Relaxed structures from a DFT study of interstitial O in amorphous In-Ga-Zn oxide (In:Ga:Zn = 2:1:2)

They can include metastable forms and reference structures, such as a clean host or a free molecule. Learned potentials proposed many of the starting structures, and made any amorphous part.

A periodic cell (Ga14In28O92Zn28), relaxed in r2SCAN:
162
Lattice="12.6937 0 0 0 12.6937 0 0 0 12.6937" pbc="T T T"
Zn 12.193 4.326 0.108
O 10.057 0.311 0.202
In 10.519 9.167 0.264
Zn 6.818 10.034 0.334
O 8.804 10.551 0.382
Ga 5.456 7.22 0.611
O 7.144 8.151 0.575
O 0.403 12.591 0.561
O 3.707 6.668 0.925
O 2.798 1.69 1.222
In 2.698 4.816 1.217
O 2.457 9.099 1.317
In 1.111 10.688 1.269
O 5.729 11.301 1.348
Ga 4.611 2.081 1.356
In 11.572 1.151 1.505
O 4.584 3.894 1.541
Ga 9.093 11.964 1.555
In 8.104 2.775 1.739
O 11.784 5.016 1.828
In 12.189 7.163 1.761
O 12.006 9.732 1.777
O 10.076 7.79 1.864
O 7.932 0.714 2.03
In 8.204 6.975 2.092
O 6.222 6.317 2.16
O 1.497 6.48 2.177
In 4.047 10.61 2.447
O 10.097 2.586 2.452
Ga 2.923 7.697 2.627
O 5.202 1.05 2.743
O 4.637 8.675 2.685
O 10.568 12.181 2.738
Ga 6.473 12.307 2.82
O 2.217 11.495 2.921
O 2.072 3.784 2.981
In 1.95 1.682 3.086
Ga 10.652 4.253 3.083
O 8.018 11.22 3.054
O 7.122 3.686 3.2
O 12.65 1.449 3.269
O 9.269 5.49 3.317
In 5.264 4.74 3.377
Zn 11.356 10.451 3.476
In 0.865 5.232 3.777
O 7.766 8.105 3.844
O 3.794 6.389 3.858
O 12.146 6.983 3.871
In 9.284 0.581 4.034
Zn 10.208 7.273 4.088
In 5.751 7.635 4.078
O 5.188 11.482 4.099
O 2.013 8.568 4.283
O 11.872 4.098 4.551
O 10.331 9.175 4.636
In 8.43 9.928 4.597
Zn 1.87 10.674 4.696
In 4.792 0.872 4.824
O 7.286 0.911 4.775
O 4.969 3.08 4.805
O 2.721 1.121 4.934
Zn 6.948 2.849 4.917
Zn 12.059 2.042 5.026
Zn 0.061 8.469 5.009
Zn 8.186 5.474 5.124
O 6.296 5.839 5.105
O 12.595 10.517 5.053
O 10.151 1.998 5.21
O 9.48 11.815 5.6
In 2.978 7.322 5.72
O 1.264 5.692 5.792
O 9.885 6.161 5.79
O 4.927 8.331 5.963
O 7.143 10.443 6.132
O 7.987 3.786 6.268
In 11.851 5.415 6.318
In 5.012 10.511 6.303
O 2.978 10.852 6.251
Zn 4.26 3.818 6.426
O 0.135 1.049 6.531
Ga 1.892 1.508 6.534
O 11.956 7.602 6.62
In 11.221 11.131 6.628
In 7.592 12.554 6.581
O 5.403 12.662 6.645
Ga 9.537 2.846 6.662
O 3.779 5.684 6.869
O 2.331 3.256 7.026
Zn 5.782 6.734 6.95
O 7.833 7.721 7.237
In 9.949 7.67 7.228
O 10.882 3.845 7.413
Ga 2.092 5.049 7.484
O 2.056 8.203 7.47
O 5.203 2.643 7.632
O 8.548 1.621 7.721
O 10.023 9.688 7.842
Zn 2.051 10.234 7.802
Zn 4.441 0.871 8.086
In 7.777 9.664 8.067
O 0.199 10.779 8.117
O 2.469 0.813 8.161
In 6.981 3.416 8.235
Zn 0.357 7.629 8.176
O 6.402 5.474 8.329
Zn 0.261 0.091 8.43
O 0.531 5.654 8.357
O 10.941 12.419 8.411
O 8.108 11.795 8.488
O 5.815 10.534 8.556
Ga 9.47 0.607 9.017
Zn 7.841 6.618 8.991
O 9.89 6.447 9.07
O 4.697 7.406 9.148
Zn 2.297 2.625 9.17
Zn 2.871 7.886 9.196
O 2.91 4.69 9.33
Zn 11.353 10.089 9.305
In 10.496 4.265 9.401
O 3.155 9.868 9.492
O 8.471 3.971 9.554
O 5.459 0.624 9.742
O 0.496 3.22 9.75
O 12.063 8.231 9.723
Ga 6.693 11.97 9.725
In 4.827 5.423 9.765
O 7.325 8.479 9.807
O 10.485 2.073 10.066
In 5.296 9.194 10.121
O 5.787 3.551 10.331
In 1.13 5.2 10.428
O 0.473 0.445 10.482
O 8.411 0.359 10.59
Ga 12.228 2.04 10.717
Ga 10.927 7.02 10.65
O 2.004 7.241 10.837
Ga 4.959 2.019 10.869
O 3.133 2.076 10.863
O 11.569 5.258 10.951
Zn 2.732 10.746 11.028
Zn 7.467 4.042 11.221
O 10.879 10.596 11.153
Zn 0.593 8.541 11.252
O 6.328 10.997 11.274
O 7.1 5.951 11.367
Zn 7.821 7.8 11.498
Zn 9.304 11.633 11.488
O 9.656 7.914 11.55
Zn 12.335 11.748 11.581
Zn 9.37 1.756 11.724
O 5.666 6.013 11.754
O 0.998 10.308 11.795
O 4.773 8.718 12.114
In 2.01 0.898 12.165
O 3.274 11.925 12.343
O 1.386 4.587 12.379
O 12.077 7.657 12.447
Zn 2.96 8.026 12.398
Zn 5.184 12.21 12.364
O 12.022 2.422 12.514
O 8.525 3.237 12.53
O 5.501 1.457 12.551

A periodic cell (Ga14In28O92Zn28), relaxed in HSE06:
162
Lattice="12.6937 0 0 0 12.6937 0 0 0 12.6937" pbc="T T T"
Zn 12.216 4.322 0.098
O 10.069 0.33 0.216
In 10.524 9.166 0.265
Zn 6.834 10.049 0.342
O 8.822 10.567 0.404
Ga 5.463 7.206 0.584
O 7.141 8.16 0.57
O 0.417 12.576 0.567
O 3.722 6.662 0.933
In 2.693 4.843 1.223
O 2.806 1.659 1.267
O 2.434 9.067 1.307
In 1.118 10.663 1.269
Ga 4.611 2.082 1.373
O 5.735 11.305 1.369
In 11.588 1.156 1.506
O 4.555 3.89 1.564
Ga 9.111 11.986 1.565
In 8.146 2.775 1.754
O 11.782 5.046 1.798
In 12.183 7.165 1.756
O 11.999 9.747 1.768
O 10.066 7.799 1.853
O 7.957 0.725 2.052
O 6.23 6.325 2.144
In 8.196 7.007 2.099
O 1.493 6.491 2.186
O 10.137 2.632 2.407
In 4.065 10.623 2.478
Ga 2.917 7.706 2.632
O 4.606 8.693 2.718
O 5.23 1.063 2.755
O 10.573 12.198 2.754
Ga 6.487 12.322 2.83
O 2.221 11.425 2.924
O 2.043 3.824 2.969
In 1.947 1.755 3.11
Ga 10.668 4.287 3.058
O 8.033 11.246 3.08
O 7.137 3.689 3.187
O 12.666 1.454 3.26
O 9.274 5.512 3.3
In 5.286 4.745 3.362
Zn 11.345 10.441 3.476
In 0.866 5.268 3.789
O 7.724 8.131 3.827
O 3.803 6.391 3.859
O 12.136 6.995 3.856
In 9.277 0.528 4.068
Zn 10.206 7.284 4.092
In 5.729 7.629 4.069
O 5.197 11.5 4.104
O 2.004 8.542 4.308
O 11.871 4.119 4.535
O 10.291 9.186 4.631
In 8.396 9.924 4.601
Zn 1.855 10.643 4.706
In 4.785 0.873 4.818
O 7.296 0.902 4.79
O 4.972 3.082 4.782
O 2.725 1.138 4.927
Zn 6.943 2.837 4.899
Zn 12.055 2.032 5.013
Zn 0.064 8.445 5.029
Zn 8.193 5.447 5.089
O 6.304 5.843 5.085
O 12.571 10.491 5.069
O 10.149 1.983 5.186
O 9.466 11.793 5.629
In 2.99 7.328 5.731
O 1.238 5.71 5.795
O 9.872 6.167 5.786
O 4.929 8.334 5.955
O 7.128 10.44 6.142
O 7.998 3.773 6.25
In 11.831 5.409 6.301
In 5.006 10.512 6.309
O 2.981 10.829 6.254
Zn 4.259 3.822 6.405
O 0.158 1.089 6.545
Ga 1.912 1.533 6.54
Ga 9.541 2.83 6.644
O 11.925 7.582 6.628
In 11.189 11.071 6.635
In 7.577 12.546 6.589
O 5.401 12.662 6.631
O 3.77 5.695 6.865
Zn 5.802 6.727 6.923
O 2.343 3.286 6.96
In 9.927 7.644 7.245
O 7.824 7.735 7.248
O 10.86 3.856 7.407
Ga 2.09 5.046 7.474
O 2.046 8.192 7.478
O 5.245 2.663 7.602
O 8.559 1.61 7.704
Zn 2.041 10.221 7.807
O 10.006 9.66 7.851
Zn 4.485 0.902 8.082
In 7.765 9.668 8.072
O 0.179 10.778 8.11
O 2.523 0.871 8.157
In 6.998 3.435 8.214
Zn 0.347 7.599 8.169
O 6.403 5.475 8.328
Zn 0.2 0.097 8.403
O 0.545 5.64 8.364
O 10.91 12.405 8.38
O 8.081 11.794 8.49
O 5.809 10.524 8.568
Ga 9.462 0.604 9.007
Zn 7.813 6.646 9.002
O 9.863 6.435 9.078
Zn 2.304 2.613 9.204
O 4.696 7.391 9.174
Zn 2.877 7.888 9.2
O 2.917 4.672 9.322
Zn 11.347 10.065 9.312
In 10.476 4.259 9.395
O 3.164 9.866 9.492
O 8.467 3.925 9.554
In 4.824 5.41 9.747
O 12.053 8.211 9.718
Ga 6.674 11.958 9.73
O 5.474 0.638 9.752
O 0.512 3.22 9.764
O 7.322 8.495 9.817
O 10.503 2.078 10.067
In 5.294 9.18 10.123
O 5.764 3.553 10.336
In 1.142 5.193 10.419
O 0.469 0.443 10.464
O 8.44 0.344 10.583
Ga 10.918 7.009 10.646
Ga 12.242 2.038 10.72
O 1.993 7.236 10.831
Ga 4.954 2.019 10.887
O 3.129 2.068 10.907
O 11.559 5.249 10.928
Zn 2.719 10.752 11.019
Zn 7.453 4.037 11.216
O 10.896 10.597 11.159
Zn 0.577 8.524 11.251
O 6.327 11.002 11.283
O 7.108 5.953 11.364
Zn 7.837 7.801 11.504
O 9.667 7.931 11.539
Zn 9.33 11.637 11.507
Zn 12.367 11.741 11.578
Zn 9.362 1.753 11.71
O 5.702 6.017 11.726
O 1.007 10.287 11.799
O 4.772 8.696 12.098
In 2.014 0.895 12.203
O 3.275 11.934 12.324
O 1.403 4.62 12.374
Zn 2.961 8.003 12.401
Zn 5.181 12.208 12.382
O 12.087 2.409 12.521
O 8.484 3.204 12.53
O 12.066 7.657 12.457
O 5.487 1.458 12.567

A periodic cell (Ga14In28O92Zn28, charge -1, net moment 1 μB), relaxed in r2SCAN:
162
Lattice="12.6937 0 0 0 12.6937 0 0 0 12.6937" pbc="T T T"
Zn 12.23 4.333 0.107
O 10.041 0.308 0.165
In 10.483 9.139 0.225
Zn 6.701 9.931 0.205
O 7.174 8.03 0.443
O 8.742 10.522 0.378
Ga 5.498 7.06 0.506
O 0.371 12.591 0.57
O 3.712 6.747 1.032
O 2.782 1.705 1.233
In 2.706 4.881 1.254
O 2.502 9.162 1.335
In 1.113 10.711 1.266
Ga 4.587 2.124 1.38
O 5.718 11.253 1.368
In 11.544 1.157 1.49
Ga 9.064 11.964 1.508
O 4.556 3.926 1.594
In 8.082 2.774 1.666
O 11.772 5.054 1.802
In 12.177 7.205 1.781
O 12.011 9.722 1.761
O 10.07 7.825 1.875
O 7.9 0.715 1.977
In 8.189 7.016 2.06
O 6.212 6.347 2.179
O 1.477 6.53 2.205
O 10.079 2.624 2.372
In 4.02 10.658 2.494
O 5.175 1.052 2.74
Ga 2.933 7.728 2.663
O 10.546 12.182 2.701
Ga 6.452 12.307 2.811
O 4.558 8.753 2.899
O 2.023 3.797 2.972
Ga 10.628 4.28 3.036
O 2.176 11.526 2.956
In 1.925 1.691 3.093
O 7.113 3.669 3.147
O 8.031 11.276 3.09
O 12.624 1.455 3.254
O 9.25 5.517 3.308
In 5.276 4.768 3.404
Zn 11.359 10.463 3.45
In 0.844 5.251 3.783
O 7.772 8.13 3.84
O 3.762 6.387 3.888
O 12.104 6.975 3.898
In 9.249 0.539 4.018
Zn 10.161 7.29 4.088
In 5.759 7.64 4.115
O 5.192 11.518 4.119
O 1.948 8.574 4.327
O 11.825 4.109 4.514
O 10.344 9.189 4.617
In 8.444 9.945 4.6
Zn 1.845 10.677 4.723
In 4.798 0.914 4.844
O 7.267 0.908 4.774
O 4.981 3.115 4.81
O 2.722 1.164 4.941
Zn 6.965 2.854 4.875
Zn 12.031 2.059 5.005
Zn 0.007 8.484 5.024
Zn 8.172 5.46 5.121
O 6.299 5.849 5.095
O 12.568 10.549 5.057
O 10.121 1.975 5.17
O 9.464 11.81 5.612
In 2.965 7.336 5.726
O 1.218 5.658 5.815
O 9.832 6.215 5.814
O 4.932 8.324 6.013
O 8.001 3.765 6.232
O 7.164 10.368 6.167
In 11.808 5.436 6.272
In 5.009 10.494 6.325
O 2.965 10.823 6.272
O 0.121 1.076 6.502
Ga 1.874 1.539 6.535
Zn 4.345 3.885 6.474
Ga 9.541 2.837 6.639
O 11.956 7.605 6.649
In 11.221 11.15 6.639
In 7.56 12.523 6.57
O 5.388 12.626 6.631
O 3.74 5.706 6.854
O 2.352 3.248 7.11
Zn 5.743 6.812 7.09
O 10.929 3.812 7.348
In 9.956 7.667 7.312
O 5.186 2.522 7.531
Ga 2.1 5.053 7.506
O 2.095 8.174 7.529
O 7.834 7.617 7.571
O 8.548 1.618 7.713
O 10.038 9.698 7.844
Zn 2.062 10.201 7.837
Zn 4.385 0.805 8.074
O 6.28 5.274 8.138
In 7.793 9.661 8.14
O 0.207 10.773 8.131
O 2.408 0.771 8.154
In 6.953 3.258 8.227
Zn 0.38 7.602 8.198
Zn 0.308 0.081 8.434
O 0.574 5.65 8.421
O 10.956 12.442 8.398
O 5.76 10.572 8.507
O 8.079 11.82 8.477
Zn 8.01 6.056 8.873
Ga 9.452 0.572 9.001
O 10.099 6.37 9.035
O 4.856 7.446 9.12
Zn 2.327 2.649 9.165
Zn 2.987 7.843 9.217
Zn 11.383 10.062 9.317
O 8.549 4.072 9.366
In 10.65 4.22 9.364
O 3.005 4.734 9.359
O 3.162 9.857 9.541
O 5.459 0.651 9.693
O 12.104 8.229 9.748
Ga 6.644 11.955 9.725
O 0.494 3.214 9.75
In 4.987 5.445 9.84
O 10.478 2.077 10.075
O 7.476 9.21 10.14
In 5.323 9.275 10.132
O 5.918 3.459 10.251
O 0.458 0.427 10.497
In 1.227 5.197 10.456
O 8.401 0.334 10.579
Ga 12.226 2.025 10.722
O 7.177 6.063 10.694
Ga 11.002 6.973 10.678
O 3.147 2.066 10.847
Ga 4.986 2.02 10.858
O 2.084 7.262 10.868
O 11.643 5.216 10.984
Zn 2.707 10.784 11.042
O 10.843 10.574 11.149
Zn 7.525 4.236 11.163
Zn 7.842 7.739 11.27
Zn 0.647 8.533 11.267
O 6.146 11.139 11.32
Zn 9.203 11.535 11.443
O 9.675 7.769 11.584
Zn 12.285 11.745 11.605
Zn 9.306 1.732 11.698
O 0.972 10.32 11.793
O 5.364 5.669 11.937
O 4.852 8.664 12.104
In 1.965 0.949 12.176
O 8.477 3.26 12.444
O 1.434 4.584 12.402
Zn 3.016 8.066 12.438
O 3.195 11.949 12.393
O 12.122 2.412 12.525
O 12.107 7.661 12.451
Zn 5.101 12.275 12.474
O 5.475 1.505 12.574

A periodic cell (Ga14In28O92Zn28, charge -1, net moment 1 μB), relaxed in HSE06:
162
Lattice="12.6937 0 0 0 12.6937 0 0 0 12.6937" pbc="T T T"
Zn 12.241 4.335 0.092
O 10.05 0.333 0.185
In 10.486 9.14 0.222
Zn 6.725 9.949 0.199
O 8.768 10.545 0.391
Ga 5.501 7.073 0.509
O 7.173 8.044 0.452
O 0.387 12.578 0.577
O 3.721 6.742 1.042
O 2.784 1.691 1.265
In 2.7 4.903 1.265
O 2.5 9.147 1.332
In 1.116 10.691 1.271
Ga 4.587 2.125 1.388
O 5.719 11.253 1.374
In 11.562 1.162 1.489
Ga 9.081 11.983 1.522
O 4.528 3.922 1.616
In 8.117 2.769 1.678
O 11.766 5.081 1.772
In 12.167 7.206 1.774
O 12.005 9.732 1.757
O 10.061 7.831 1.859
O 7.917 0.721 1.999
In 8.182 7.041 2.068
O 6.22 6.348 2.169
O 1.471 6.545 2.212
O 10.112 2.662 2.333
In 4.034 10.653 2.506
O 5.197 1.062 2.743
Ga 2.93 7.731 2.668
O 10.547 12.198 2.721
Ga 6.458 12.312 2.809
O 4.544 8.756 2.919
O 1.998 3.841 2.969
Ga 10.636 4.31 3.008
O 2.184 11.459 2.958
In 1.924 1.766 3.109
O 7.123 3.663 3.135
O 8.037 11.289 3.107
O 12.642 1.464 3.242
O 9.251 5.536 3.291
In 5.295 4.767 3.392
Zn 11.346 10.455 3.452
In 0.839 5.288 3.794
O 7.735 8.148 3.828
O 3.768 6.39 3.89
O 12.095 6.987 3.883
In 9.24 0.497 4.051
Zn 10.157 7.301 4.088
In 5.742 7.628 4.111
O 5.197 11.528 4.109
O 1.943 8.546 4.352
O 11.818 4.128 4.491
O 10.303 9.2 4.608
In 8.41 9.942 4.602
Zn 1.834 10.644 4.729
In 4.794 0.906 4.83
O 7.273 0.898 4.792
O 4.981 3.111 4.793
O 2.728 1.19 4.93
Zn 6.959 2.842 4.864
Zn 12.023 2.053 4.987
Zn 0.009 8.463 5.043
Zn 8.173 5.442 5.098
O 6.299 5.846 5.074
O 12.545 10.523 5.075
O 10.117 1.961 5.157
O 9.448 11.791 5.638
In 2.982 7.342 5.736
O 1.181 5.646 5.825
O 9.818 6.224 5.807
O 4.936 8.324 6.008
O 8.007 3.755 6.218
In 11.776 5.425 6.246
O 7.152 10.364 6.178
In 5.004 10.49 6.338
O 2.97 10.794 6.271
O 0.141 1.119 6.505
Ga 1.892 1.557 6.536
Zn 4.342 3.875 6.462
Ga 9.539 2.823 6.625
In 11.193 11.108 6.649
In 7.542 12.513 6.578
O 5.38 12.619 6.615
O 11.929 7.578 6.653
O 3.727 5.708 6.843
O 2.379 3.26 7.099
Zn 5.749 6.816 7.091
O 10.906 3.825 7.344
In 9.939 7.647 7.323
O 5.226 2.523 7.51
Ga 2.098 5.05 7.503
O 2.084 8.164 7.53
O 7.833 7.627 7.577
O 8.552 1.615 7.706
Zn 2.053 10.188 7.84
O 10.028 9.675 7.851
O 2.436 0.794 8.144
Zn 4.412 0.819 8.07
O 6.281 5.275 8.137
In 7.786 9.658 8.146
O 0.194 10.777 8.129
In 6.963 3.273 8.219
Zn 0.369 7.572 8.188
Zn 0.278 0.091 8.409
O 0.604 5.644 8.447
O 10.938 12.444 8.364
O 5.751 10.561 8.511
O 8.054 11.819 8.481
Zn 7.994 6.062 8.896
Ga 9.447 0.57 8.987
O 10.085 6.362 9.036
O 4.845 7.432 9.124
Zn 2.339 2.643 9.178
Zn 2.98 7.842 9.221
Zn 11.381 10.04 9.323
O 8.54 4.059 9.37
In 10.628 4.221 9.36
O 3.024 4.73 9.366
O 3.172 9.851 9.542
O 5.461 0.649 9.704
O 12.099 8.213 9.744
Ga 6.619 11.934 9.717
O 0.525 3.218 9.766
In 4.992 5.436 9.828
O 10.507 2.1 10.074
O 7.447 9.184 10.126
In 5.318 9.251 10.127
O 5.904 3.457 10.247
O 0.463 0.433 10.488
In 1.251 5.19 10.456
O 8.443 0.338 10.571
Ga 12.248 2.035 10.723
O 7.162 6.059 10.715
Ga 10.996 6.965 10.675
Ga 4.984 2.018 10.866
O 3.148 2.06 10.871
O 2.077 7.263 10.872
O 11.631 5.21 10.968
Zn 2.7 10.792 11.032
Zn 7.512 4.227 11.163
O 10.868 10.582 11.155
Zn 7.844 7.736 11.283
Zn 0.63 8.519 11.266
O 6.155 11.135 11.32
Zn 9.25 11.567 11.467
O 9.683 7.806 11.555
Zn 12.327 11.739 11.601
Zn 9.318 1.747 11.684
O 0.991 10.299 11.804
O 5.361 5.674 11.934
O 4.854 8.646 12.092
In 1.973 0.949 12.202
O 1.446 4.619 12.406
Zn 3.021 8.052 12.442
O 3.203 11.965 12.368
O 12.174 2.403 12.53
O 8.451 3.243 12.452
O 12.092 7.664 12.459
Zn 5.106 12.273 12.474
O 5.462 1.508 12.581

A periodic cell (Ga14In28O91Zn28), relaxed in r2SCAN:
161
Lattice="12.6937 0 0 0 12.6937 0 0 0 12.6937" pbc="T T T"
Zn 12.224 4.341 0.114
O 10.019 0.362 0.188
In 10.427 9.099 0.223
Zn 6.805 9.931 0.287
Ga 5.594 7 0.444
O 8.799 10.551 0.384
O 7.226 8.076 0.526
O 0.387 12.567 0.559
O 3.827 6.554 0.767
O 2.803 1.674 1.221
In 2.74 4.805 1.193
In 1.116 10.657 1.244
Ga 4.622 2.045 1.343
O 2.487 9.07 1.264
O 5.764 11.251 1.33
In 11.572 1.155 1.491
O 4.627 3.856 1.526
Ga 9.101 11.971 1.548
In 12.241 7.222 1.735
In 8.116 2.791 1.772
O 11.841 5.051 1.837
O 12.017 9.687 1.76
O 10.103 7.787 1.883
O 7.944 0.721 2.049
O 6.259 6.259 2.122
O 1.561 6.503 2.125
In 8.226 6.973 2.09
O 10.126 2.616 2.416
In 4.06 10.622 2.433
Ga 2.932 7.728 2.644
O 5.213 1.017 2.73
O 4.597 8.692 2.74
O 10.581 12.178 2.723
Ga 6.486 12.279 2.799
O 2.217 11.463 2.898
O 2.1 3.805 2.965
In 1.956 1.713 3.087
Ga 10.692 4.268 3.069
O 8.05 11.24 3.084
O 12.659 1.461 3.254
O 7.155 3.68 3.26
O 9.296 5.489 3.305
In 5.289 4.716 3.369
Zn 11.365 10.428 3.457
In 0.883 5.257 3.745
O 3.813 6.377 3.833
O 12.206 7.006 3.838
O 7.748 8.123 3.805
In 9.277 0.555 4.041
Zn 10.263 7.243 4.05
In 5.753 7.617 4.052
O 5.208 11.474 4.092
O 2.022 8.568 4.275
O 11.9 4.102 4.548
O 10.342 9.14 4.644
In 8.444 9.908 4.605
Zn 1.877 10.686 4.686
In 4.816 0.865 4.814
O 7.297 0.934 4.816
O 4.977 3.067 4.809
O 2.737 1.122 4.924
Zn 12.062 2.047 5.009
Zn 6.956 2.869 4.989
Zn 0.085 8.487 5
O 12.599 10.534 5.04
Zn 8.222 5.478 5.125
O 6.323 5.834 5.088
O 10.147 1.999 5.201
O 9.501 11.821 5.617
In 2.981 7.314 5.709
O 1.304 5.669 5.778
O 9.945 6.149 5.765
O 4.937 8.312 5.957
O 7.161 10.455 6.127
O 2.994 10.84 6.234
O 8.009 3.822 6.319
In 11.893 5.392 6.344
In 5.03 10.495 6.276
O 0.146 1.049 6.512
Ga 1.906 1.504 6.527
Zn 4.302 3.791 6.452
O 12.03 7.596 6.598
In 11.266 11.205 6.635
O 5.4 12.648 6.643
In 7.593 12.56 6.596
Ga 9.551 2.853 6.66
O 3.818 5.673 6.84
Zn 5.735 6.677 6.911
O 2.376 3.241 7.059
In 10.025 7.737 7.126
O 7.921 7.765 7.142
O 10.883 3.841 7.444
Ga 2.144 5.047 7.489
O 2.077 8.202 7.469
O 5.28 2.631 7.639
O 8.557 1.676 7.777
O 10.072 9.729 7.824
Zn 2.074 10.235 7.794
Zn 4.458 0.875 8.083
In 7.826 9.667 8.055
O 0.227 10.806 8.122
O 2.474 0.796 8.156
Zn 0.379 7.623 8.188
In 7.023 3.437 8.325
O 6.431 5.502 8.315
O 0.571 5.646 8.341
O 10.975 12.472 8.429
Zn 0.311 0.112 8.459
O 5.867 10.527 8.545
O 8.142 11.809 8.487
Zn 7.941 6.624 8.823
Ga 9.487 0.626 9.035
O 9.964 6.473 8.982
Zn 2.328 2.628 9.177
O 4.689 7.399 9.164
Zn 2.87 7.891 9.207
O 2.968 4.717 9.34
Zn 11.383 10.095 9.298
In 10.444 4.293 9.422
O 3.192 9.873 9.481
O 5.472 0.616 9.738
O 8.405 4.168 9.72
O 12.07 8.239 9.72
Ga 6.716 11.97 9.724
O 0.528 3.203 9.751
In 4.908 5.465 9.827
O 7.371 8.41 9.757
O 10.452 2.125 10.1
In 5.346 9.182 10.087
O 5.767 3.56 10.363
In 1.157 5.187 10.417
O 0.447 0.45 10.502
O 8.4 0.371 10.591
Ga 10.928 7.015 10.626
Ga 12.215 2.062 10.723
O 2.011 7.244 10.842
O 3.14 2.044 10.864
Ga 4.968 2.002 10.873
O 11.596 5.259 10.932
Zn 2.734 10.748 11.009
O 10.848 10.563 11.15
Zn 0.609 8.534 11.258
O 6.343 10.971 11.256
Zn 7.314 4.316 11.385
Zn 7.718 7.492 11.397
Zn 9.306 11.656 11.501
O 6.318 6.016 11.585
O 9.564 7.701 11.589
Zn 12.311 11.729 11.581
Zn 9.262 1.824 11.722
O 0.997 10.314 11.767
O 4.895 8.595 12.057
In 1.997 0.881 12.169
O 3.277 11.903 12.349
O 1.409 4.583 12.369
O 12.036 7.678 12.412
Zn 3.053 7.99 12.384
Zn 5.195 12.171 12.355
O 5.507 1.414 12.543
O 12.064 2.434 12.525
O 8.4 3.298 12.541

A periodic cell (Ga14In28O92Zn28, charge -1, net moment 1 μB), relaxed in HSE06:
162
Lattice="12.6937 0 0 0 12.6937 0 0 0 12.6937" pbc="T T T"
O 10.106 0.252 0.209
O 7.529 5.576 0.155
In 10.511 9.182 0.193
Ga 5.732 6.485 0.483
O 6.939 8.075 0.483
Zn 6.963 9.945 0.456
O 8.903 10.49 0.599
O 0.43 12.568 0.578
O 3.907 6.556 0.752
O 2.821 1.75 1.23
In 2.724 4.884 1.198
In 1.111 10.619 1.215
O 2.538 9.069 1.287
In 11.603 1.183 1.427
Ga 4.641 2.113 1.362
O 5.864 11.268 1.408
O 4.604 3.926 1.575
In 12.181 7.199 1.645
Ga 9.166 12.01 1.604
In 8.143 2.817 1.722
O 11.823 5.076 1.689
O 10.04 7.707 1.672
O 12.024 9.663 1.746
In 8.186 6.811 1.942
O 7.994 0.738 2.097
O 1.534 6.572 2.082
In 4.046 10.652 2.208
O 10.165 2.68 2.297
O 6.172 6.274 2.329
Ga 2.869 7.807 2.737
O 5.23 1.086 2.754
O 2.236 11.461 2.788
O 10.62 12.242 2.778
Ga 6.514 12.35 2.85
Ga 10.69 4.323 2.938
O 2.075 3.891 2.955
O 4.467 8.837 3.01
O -0.001 1.571 3.122
In 1.977 1.812 3.087
O 7.119 3.635 3.217
O 8.088 11.319 3.226
O 9.272 5.482 3.26
Zn 11.367 10.498 3.436
In 5.244 4.698 3.472
In 0.872 5.351 3.721
O 7.791 8.105 3.722
O 3.723 6.376 3.842
O 12.123 7.005 3.757
Zn 10.161 7.255 3.95
In 5.779 7.612 3.99
O 5.165 11.544 4.017
In 9.244 0.5 4.099
O 1.899 8.503 4.326
O 11.853 4.18 4.438
O 10.361 9.133 4.499
Zn 1.833 10.627 4.495
In 8.476 9.86 4.612
In 4.761 0.869 4.833
O 7.245 0.894 4.847
Zn 11.974 2.179 4.796
O 2.699 1.18 4.928
Zn 6.973 2.835 4.95
O 4.978 3.05 4.886
Zn 12.614 8.528 4.974
O 12.6 10.619 4.979
O 10.071 2.068 5.115
Zn 8.17 5.463 5.087
O 6.284 5.857 5.108
O 9.848 6.223 5.73
In 3 7.264 5.716
O 9.589 11.892 5.716
O 1.196 5.616 5.767
O 4.927 8.314 5.879
In 4.987 10.453 5.852
O 2.989 10.849 5.999
O 7.133 10.374 6.123
O 0.03 1.009 6.184
In 11.792 5.436 6.243
O 7.973 3.814 6.307
Ga 1.773 1.42 6.535
Ga 9.526 2.866 6.631
Zn 4.275 3.723 6.552
O 11.965 7.581 6.572
In 11.62 11.857 6.559
O 5.361 12.519 6.621
In 7.561 12.485 6.58
O 3.709 5.58 6.829
Zn 5.858 6.823 6.948
O 2.273 3.144 7.094
In 9.967 7.717 7.171
O 7.787 7.65 7.292
O 10.874 3.87 7.363
Ga 2.038 4.98 7.435
O 2.082 8.168 7.425
Zn 1.94 10.121 7.38
O 5.253 2.542 7.734
O 8.568 1.714 7.777
O 9.844 9.587 7.943
O 0.223 10.87 7.944
O 2.502 0.707 8.1
Zn 4.507 0.739 8.12
Zn 0.373 7.614 8.14
In 7.783 9.61 8.086
In 7.013 3.402 8.345
O 6.358 5.416 8.264
O 0.565 5.657 8.358
O 8.016 11.835 8.458
O 10.887 12.309 8.512
Zn 8.05 6.305 8.866
O 10.117 6.412 8.908
O 4.666 7.499 8.851
Ga 9.452 0.568 8.98
Zn 1.403 12.03 9.047
O 6.075 10.226 9.08
Zn 11.218 10.316 9.139
Zn 2.356 2.62 9.189
Zn 2.966 8.331 9.19
O 2.947 4.649 9.315
O 2.627 10.38 9.29
In 10.567 4.258 9.385
O 8.458 4.338 9.641
In 4.788 5.495 9.644
O 12.078 8.369 9.626
O 0.575 3.224 9.747
O 5.468 0.49 9.827
Ga 6.749 11.86 9.848
O 10.564 2.141 9.985
O 7.745 8.023 9.958
In 5.684 8.57 10.316
O 5.852 3.578 10.388
In 1.206 5.261 10.387
Ga 11.017 7.077 10.492
O 0.623 0.376 10.578
O 8.51 0.394 10.55
Ga 12.32 1.969 10.605
O 2.059 7.352 10.724
O 3.198 1.945 10.827
Ga 5.031 2.003 10.861
O 11.634 5.313 10.889
Zn 0.632 8.639 11.133
Zn 3.039 10.594 11.148
O 10.806 10.612 11.162
O 5.653 6.531 11.251
Zn 7.451 4.198 11.417
O 9.596 7.852 11.411
O 4.333 9.247 11.647
O 6.887 11.202 11.569
Zn 9.113 11.563 11.563
Zn 12.302 11.713 11.634
Zn 9.509 1.702 11.675
Zn 7.865 7.096 11.682
O 1.088 10.353 11.795
In 2.126 0.777 12.224
O 1.44 4.663 12.337
O 12.015 7.738 12.299
O 12.019 2.398 12.398
Zn 3.121 7.936 12.379
Zn 5.403 12.23 12.418
O 8.426 2.974 12.465
O 3.472 11.905 12.495
O 5.528 1.5 12.572
Zn 12.243 4.298 12.688
